Relaxed structures from a DFT study of a stack of amorphous HfO2 between TaN(001) electrodes with 4.8 more O per nm²

They can include metastable forms and reference structures, such as a clean host or a free molecule. Learned potentials proposed many of the starting structures, and made any amorphous part.

A periodic cell (Hf57N65O126Ta65), relaxed in r2SCAN:
313
Lattice="11.2093 0 0 0 11.2093 0 -0.2153 0.2225 28.7962" pbc="T T T"
Ta 10.752 0.142 0.026
Ta 7.104 6.274 0.042
Ta 3.633 1.137 0.055
N 5.812 1.326 0.061
Ta 7.865 1.907 0.085
Ta 1.04 2.768 0.124
Ta 5.504 3.587 0.087
Ta 9.705 4.273 0.141
Ta 1.945 9.756 0.085
N 4.127 10.163 0.123
N 8.338 10.796 0.106
N 3.256 3.234 0.185
N 0.579 4.882 0.23
N 5.021 5.726 0.17
N 9.252 6.585 0.238
N 6.815 8.358 0.201
N 11.015 9.228 0.179
N 2.319 7.626 0.255
N 2.835 5.422 1.557
N 0.189 7.047 2.02
N 6.189 10.392 2.036
Ta 1.598 0.521 2.083
N 3.69 1.267 2.149
Ta 10.255 2.361 2.089
Ta 7.594 3.918 2.065
N 4.547 7.984 2.108
N 8.951 8.761 2.086
N 10.567 0.111 2.341
Ta 5.884 1.345 2.327
N 8.1 1.755 2.276
Ta 3.171 3.466 2.315
N 5.4 3.571 2.317
N 7.038 6.077 2.257
N 2.032 9.521 2.281
Ta 4.063 10.244 2.269
Ta 8.295 10.78 2.267
N 1.149 2.76 2.399
N 9.782 4.483 2.434
Ta 0.832 5.003 2.361
Ta 4.827 5.743 2.391
Ta 9.195 6.645 2.381
Ta 2.408 7.34 2.364
Ta 6.783 8.315 2.358
Ta 11.12 9.178 2.368
N 1.599 0.624 4.301
Ta 3.737 0.896 4.272
N 10.096 2.207 4.308
N 7.508 3.995 4.334
Ta 0.338 7.071 4.289
Ta 4.537 7.785 4.342
Ta 7.908 1.794 4.443
Ta 7.263 6.253 4.436
Ta 8.756 8.626 4.394
Ta 6.333 10.615 4.36
N 8.558 10.854 4.41
N 3.168 3.082 4.524
Ta 5.255 3.707 4.515
Ta 2.861 5.347 4.529
Ta 1.838 9.692 4.471
N 4.121 9.991 4.54
Ta 10.693 0.121 4.622
N 5.742 1.561 4.591
Ta 1.026 2.691 4.641
N 0.654 4.905 4.587
N 9.472 6.535 4.564
N 2.419 7.574 4.634
N 6.588 8.419 4.633
N 10.887 9.122 4.569
Ta 9.712 4.388 4.679
N 5.082 5.798 4.7
N 3.543 0.956 6.501
N 6.283 10.604 6.544
Ta 1.404 0.688 6.607
N 7.917 1.794 6.612
Ta 10.117 2.429 6.614
Ta 7.763 4.01 6.587
N 0.266 7.046 6.641
N 4.463 7.938 6.6
N 8.816 8.755 6.634
N 2.002 9.762 6.628
Ta 8.444 10.8 6.597
Ta 3.394 3.12 6.733
N 5.586 3.697 6.674
Ta 0.632 4.76 6.726
N 2.788 5.348 6.748
N 7.167 6.198 6.663
Ta 9.325 6.764 6.728
Ta 11.033 9.291 6.738
Ta 5.646 1.506 6.804
N 10.478 0.248 6.93
N 1.133 2.763 6.944
Ta 2.341 7.608 6.875
Ta 6.573 8.386 6.862
Ta 4.182 10.114 6.852
N 9.785 4.615 7.04
Ta 4.985 5.792 6.987
N 1.58 0.53 8.745
N 10.153 2.349 8.737
N 8.393 10.839 8.716
Ta 3.793 0.968 8.829
Ta 8.072 2.123 8.755
N 7.634 4.119 8.784
N 0.68 5.076 8.85
Ta 6.319 10.347 8.796
N 3.107 3.055 8.866
Ta 5.267 3.643 8.905
Ta 7.204 6.176 8.897
N 9.311 6.803 8.862
Ta 4.599 7.831 8.941
Ta 1.996 9.546 8.891
N 5.981 1.459 8.974
Ta 2.869 5.223 8.998
Ta 0.394 7.253 8.964
N 2.537 7.363 9.046
N 10.908 9.224 8.974
N 6.885 8.302 9.066
N 4.129 9.97 9.08
Ta 10.386 11.175 9.128
Ta 9.903 4.486 9.338
N 5.018 5.736 9.293
Ta 0.943 2.42 9.462
Ta 8.81 8.731 9.701
O 11.116 0.943 10.655
O 7.987 2.223 10.761
O 11.018 3.525 10.824
O 6.229 10.539 10.795
O 4.061 0.813 10.921
O 5.167 3.47 10.881
O 2.677 4.948 10.941
O 7.195 5.882 10.885
O 9.43 10.28 10.909
O 0.674 7.152 11.01
O 2.208 9.623 10.957
O 9.757 5.433 11.064
O 4.692 7.869 11.07
O 1.906 2.215 11.16
Hf 6.067 1.34 11.284
O 8.501 8.084 11.466
Hf 5.296 5.933 11.558
Hf 4.25 9.925 11.565
Hf 0.693 5.229 11.929
Hf 3.448 3.088 12.249
Hf 0.833 0.916 12.467
Hf 8.63 6.249 12.527
Hf 1.342 8.506 12.505
Hf 8.826 2.583 12.583
O 0.219 10.214 12.699
O 7.529 1.076 12.846
Hf 9.36 9.592 12.815
O 5.212 2.292 13.015
O 7.878 4.307 12.995
O 4.353 4.886 13.038
O 6.512 6.637 13.083
O 5.261 10.824 13.062
O 1.86 4.052 13.228
O 10.363 7.893 13.188
O 10.57 1.902 13.349
O 1.633 6.573 13.347
O 3.187 9.141 13.261
O 2.586 1.332 13.385
O 10.517 5.345 13.483
O 7.726 8.961 14.122
Hf 5.977 0.94 14.248
O 9.436 10.828 14.435
Hf 3.003 5.223 14.552
O 8.528 2.609 14.713
O 4.274 6.975 14.66
O 8.467 6.26 14.801
Hf 6.314 7.574 14.817
O 1.202 8.596 14.819
Hf -0.111 6.758 14.854
Hf 7.446 4.329 15.026
O 0.673 0.447 15.166
O 3.352 3.214 15.151
Hf 3.291 8.571 15.332
Hf 2.547 1.212 15.394
Hf 9.987 1.415 15.463
O 4.47 0.694 15.611
O 5.195 9.24 15.685
O 7.079 0.175 15.776
O 1.646 6.197 15.848
O 6.149 3.071 15.943
O 10.046 8.357 15.871
Hf 8.355 9.791 15.921
O 6.321 5.902 16.08
Hf 0.395 9.828 16.177
O -0.098 2.876 16.267
O 2.54 10.314 16.478
O 10.545 5.761 16.739
O 7.385 8.106 16.65
O 3.759 5.156 16.768
O 9.905 10.847 16.845
O 8.417 4.356 16.857
Hf 8.629 6.504 16.902
Hf 4.331 3.239 16.971
Hf 5.507 10.775 17.077
O 3.52 7.678 17.247
O 2.669 2.016 17.251
O 8.974 1.82 17.478
Hf 10.389 3.926 17.702
Hf 2.126 6.228 17.848
O 5.424 1.59 17.858
Hf 5.263 6.414 17.859
O 0.867 8.872 17.899
O 7.246 10.213 17.935
Hf 7.239 2.769 18.058
O 0.807 0.477 18.151
O 1.265 4.348 18.423
O 5.739 4.29 18.41
O 9.451 7.628 18.383
O 7.356 6.317 18.644
Hf 2.313 10.29 18.729
Hf 10.06 0.453 18.76
O 4.465 10.612 18.822
Hf 1.701 2.302 18.987
O 5.63 8.093 19.109
Hf 7.667 8.545 19.09
O 10.877 2.443 19.158
O 3.658 3.091 19.235
O 3.753 5.937 19.173
O 8.53 3.726 19.329
O 1.001 6.794 19.514
O 9.371 9.871 19.488
Hf 10.892 8.406 19.595
Hf 4.718 1.333 19.843
O 6.807 1.647 19.796
O 2.686 0.807 19.98
O 0.732 10.104 20.118
O 2.929 8.993 20.162
O 10.332 5.017 20.311
O 9.185 1.193 20.44
Hf 4.55 4.513 20.382
Hf 8.229 5.44 20.398
O 8.499 7.41 20.752
Hf 4.848 9.082 20.794
Hf 10.035 2.954 21.005
Hf 1.115 5.406 21.048
O 7.055 9.483 20.962
O 6.366 4.941 21.234
Hf 7.497 0.381 21.289
O 1.011 3.203 21.268
O 5.325 11.293 21.366
O 4.895 2.748 21.501
O 3.103 5.018 21.656
O 10.902 8.43 21.733
O 4.813 7.417 21.826
Hf 1.702 9.53 21.881
O 8.601 4.175 22.116
O 1.919 7.224 22.119
Hf 8.641 8.619 22.388
O 3.611 9.922 22.409
O 8.945 10.633 22.421
O 0.884 11.252 22.623
O 7.232 1.703 22.715
O 10.398 1.933 22.682
Hf 6.328 3.524 22.843
O 0.139 5.366 22.762
Hf 3.732 6.429 23.144
O 9.369 6.892 23.18
Hf 4.456 0.295 23.325
Hf 1.084 2.36 23.296
Hf 0.319 7.369 23.509
Hf 10.393 11.126 23.728
O 2.839 1.383 23.913
O 4.832 4.736 23.869
Hf 9.446 4.903 23.854
O 7.425 8.424 24.015
O 1.497 9.021 24.03
O 6.249 10.847 24.008
O 10.062 9.068 24.209
O 5.299 2.147 24.337
O 2.133 3.803 24.335
O 4.559 7.942 24.529
O 7.583 3.49 24.554
O 10.774 3.562 24.646
O 2.158 6.605 24.613
O 9.064 1.014 24.811
O 0.504 1.135 24.986
Hf 7.124 1.341 25.046
O 8.093 5.84 24.998
O 3.786 10.43 25.02
O 10.697 6.266 25.091
Hf 8.959 7.661 25.329
Hf 6.063 9.284 25.302
Hf 3.931 3.425 25.375
Hf 2.861 8.421 25.51
Hf 0.991 4.897 25.689
Hf 2.268 0.389 25.767
Hf 10.073 2.262 26.3
Hf 7.384 4.51 26.408
O 7.843 8.968 26.523
O 6.345 11.183 26.513
O 2.875 4.725 26.587
O 3.392 1.722 26.673
O 7.829 2.257 26.788
O 5.401 3.812 26.769
O 9.415 4.344 26.831
O 1.921 9.855 26.796
O 0.655 3.205 26.902
O 10.325 0.348 26.957
O 6.809 6.418 26.97
O 1.039 6.513 27.087
O 3.524 7.243 27.075
O 10.035 8.009 27.058
O 5.081 9.12 27.084
Ta 2.625 5.841 28.277
Ta 6.004 10.591 28.348
Ta 8.7 8.926 28.373
N 1.369 0.923 28.561
N 9.829 2.396 28.644
N 7.359 4.329 28.634
Ta -0.034 7.283 28.599
Ta 4.362 8.117 28.694
